Relaxed point defects in Ti9C2N4 (P-3c1)

Each is one defect in a periodic cell, named by the atoms that it adds and removes. Nearby atoms may have rearranged, and its site needn't be the most stable one. Unless it was free, the lattice is the bulk crystal's, which may come from another functional.

One Ti vacancy (C12N24Ti53), relaxed in r2SCAN:
89
Lattice="-7.8164 -4.5128 0 7.8164 -4.5128 0 0 0 14.5261" pbc="T T T"
N -2.598 -7.521 0.102
N -5.204 -3.008 0.103
N 0.005 -3.008 0.108
Ti 0.856 -7.45 1.217
Ti -1.666 -6.036 1.217
Ti 3.548 -6.039 1.215
Ti -4.392 -4.561 1.218
Ti 0.818 -4.562 1.215
Ti 6.029 -4.564 1.219
Ti -1.75 -2.936 1.221
Ti 3.463 -2.936 1.215
Ti 0.941 -1.52 1.218
C 0.002 -9.023 2.314
C -2.603 -4.508 2.305
C 2.606 -4.511 2.298
N -5.21 -6.012 2.521
N -0.001 -6.015 2.52
N -2.604 -1.505 2.524
Ti -0.845 -7.553 3.636
Ti -3.451 -5.981 3.631
Ti 1.757 -5.985 3.623
Ti -6.117 -4.513 3.641
Ti -0.911 -4.508 3.633
Ti 4.299 -4.511 3.625
Ti -3.449 -3.042 3.641
Ti 1.751 -3.036 3.625
Ti -0.854 -1.454 3.643
N -0.016 -2.994 4.741
N 5.203 -3.01 4.725
N -5.203 -3.009 4.752
C 2.601 -4.524 4.944
C -0.009 -9.009 4.997
C -2.588 -4.529 4.98
Ti 0.938 -7.463 6.031
Ti 3.458 -6.081 6.039
Ti 0.82 -4.423 6.023
Ti 3.501 -2.973 6.004
Ti -1.74 -6.131 6.063
Ti -4.385 -4.455 6.064
Ti 5.99 -4.445 6.053
Ti -1.689 -2.973 6.055
Ti 0.838 -1.566 6.056
N 0.037 -5.979 7.082
N 5.227 -5.99 7.185
N 2.594 -1.51 7.153
N 5.163 -3.026 7.331
N 2.545 -7.521 7.397
N -0.024 -3.04 7.37
Ti -3.553 -6.079 8.456
Ti 1.569 -6.084 8.486
Ti -0.808 -4.663 8.484
Ti -6.05 -4.603 8.501
Ti 4.391 -4.52 8.471
Ti 1.741 -2.972 8.475
Ti -3.471 -2.939 8.482
Ti -0.897 -1.54 8.51
C -2.585 -4.553 9.536
C 7.786 -4.497 9.544
C 2.602 -4.551 9.555
N 5.226 -6.005 9.771
N 2.605 -1.519 9.778
N 0.005 -5.947 9.852
Ti 0.818 -7.558 10.88
Ti -1.725 -5.978 10.906
Ti 3.476 -5.989 10.887
Ti -4.304 -4.509 10.881
Ti 0.947 -4.484 10.918
Ti 6.14 -4.526 10.888
Ti -1.755 -3.049 10.902
Ti 3.473 -3.047 10.882
Ti 0.869 -1.495 10.924
N -2.592 -7.52 11.987
N 2.598 -7.52 11.993
N 0.002 -3.013 12.014
C -2.605 -4.516 12.213
C 2.635 -4.523 12.229
C 0.004 -0.011 12.226
Ti -0.932 -7.5 13.305
Ti -3.449 -6.087 13.307
Ti 1.762 -6.09 13.306
Ti -6.024 -4.46 13.306
Ti -0.808 -4.469 13.313
Ti 4.417 -4.458 13.301
Ti -3.536 -2.99 13.3
Ti 1.683 -2.993 13.317
Ti -0.848 -1.581 13.311
N -5.204 -6.014 14.418
N 0.006 -6.022 14.422
N -2.603 -1.506 14.421

One N vacancy (C12N23Ti54), relaxed in r2SCAN:
89
Lattice="-7.8164 -4.5128 0 7.8164 -4.5128 0 0 0 14.5261" pbc="T T T"
N -5.189 -3.003 0.1
N -0.016 -2.993 0.1
N 5.205 -3.03 0.1
Ti 0.886 -7.495 1.147
Ti -1.723 -6.046 1.147
Ti 0.837 -4.51 1.147
Ti 3.54 -6.045 1.233
Ti -4.376 -4.58 1.207
Ti 6.022 -4.556 1.233
Ti -1.746 -2.937 1.233
Ti 3.433 -2.945 1.207
Ti 0.944 -1.5 1.207
C -0.004 -8.996 2.306
C -2.578 -4.524 2.306
C 2.582 -4.531 2.306
N -2.605 -1.504 2.527
N 2.605 -1.504 2.511
Ti -3.44 -5.986 3.618
Ti -6.124 -4.499 3.618
Ti 4.296 -4.521 3.63
Ti 1.747 -3.054 3.618
Ti -3.443 -3.045 3.63
Ti -0.852 -1.46 3.63
Ti -0.871 -7.584 3.675
Ti 1.792 -5.988 3.675
Ti -0.922 -4.48 3.675
N -5.203 -3.01 4.745
N -0.003 -3.001 4.745
N 5.206 -3.015 4.745
C -2.609 -4.515 4.962
C 2.605 -4.509 4.962
C 0.003 -0.002 4.962
Ti -4.397 -4.462 6.044
Ti 3.545 -2.987 6.044
Ti 0.851 -1.577 6.044
Ti 0.939 -7.496 6.055
Ti -1.75 -6.091 6.055
Ti 3.46 -6.086 6.054
Ti 0.811 -4.465 6.055
Ti 6.026 -4.466 6.054
Ti -1.67 -2.986 6.054
N 0 -6.017 7.161
N -2.605 -1.504 7.166
N 2.605 -1.504 7.156
N -2.606 -7.519 7.37
N -5.212 -3.01 7.37
N 0.002 -3.009 7.37
Ti -0.855 -7.451 8.487
Ti -3.545 -6.038 8.481
Ti 1.669 -6.041 8.487
Ti -6.026 -4.564 8.481
Ti -0.814 -4.56 8.487
Ti 4.396 -4.563 8.483
Ti -3.458 -2.937 8.483
Ti 1.755 -2.936 8.481
Ti -0.938 -1.526 8.483
C -2.606 -4.514 9.564
C 2.605 -4.512 9.564
C 0.001 0 9.564
N 0 -6.017 9.788
N -2.605 -1.504 9.788
N 2.605 -1.504 9.787
Ti 0.849 -7.556 10.89
Ti -1.757 -5.983 10.89
Ti 3.452 -5.983 10.893
Ti -4.303 -4.51 10.891
Ti 0.908 -4.513 10.89
Ti 6.12 -4.511 10.893
Ti -1.756 -3.045 10.893
Ti 3.457 -3.044 10.891
Ti 0.846 -1.472 10.891
N 2.605 -7.519 12.006
N -0.002 -3.01 12.006
N 5.213 -3.009 12.006
C -2.608 -4.511 12.22
C 2.609 -4.512 12.22
C -0.001 -0.003 12.22
Ti -0.937 -7.501 13.301
Ti -3.455 -6.087 13.307
Ti 1.754 -6.087 13.301
Ti -6.028 -4.462 13.307
Ti -0.817 -4.463 13.301
Ti 4.397 -4.467 13.311
Ti -3.541 -2.984 13.311
Ti 1.667 -2.99 13.307
Ti -0.856 -1.574 13.311
N -2.605 -1.504 14.428
N 2.605 -1.504 14.405
N 0 -6.017 14.513
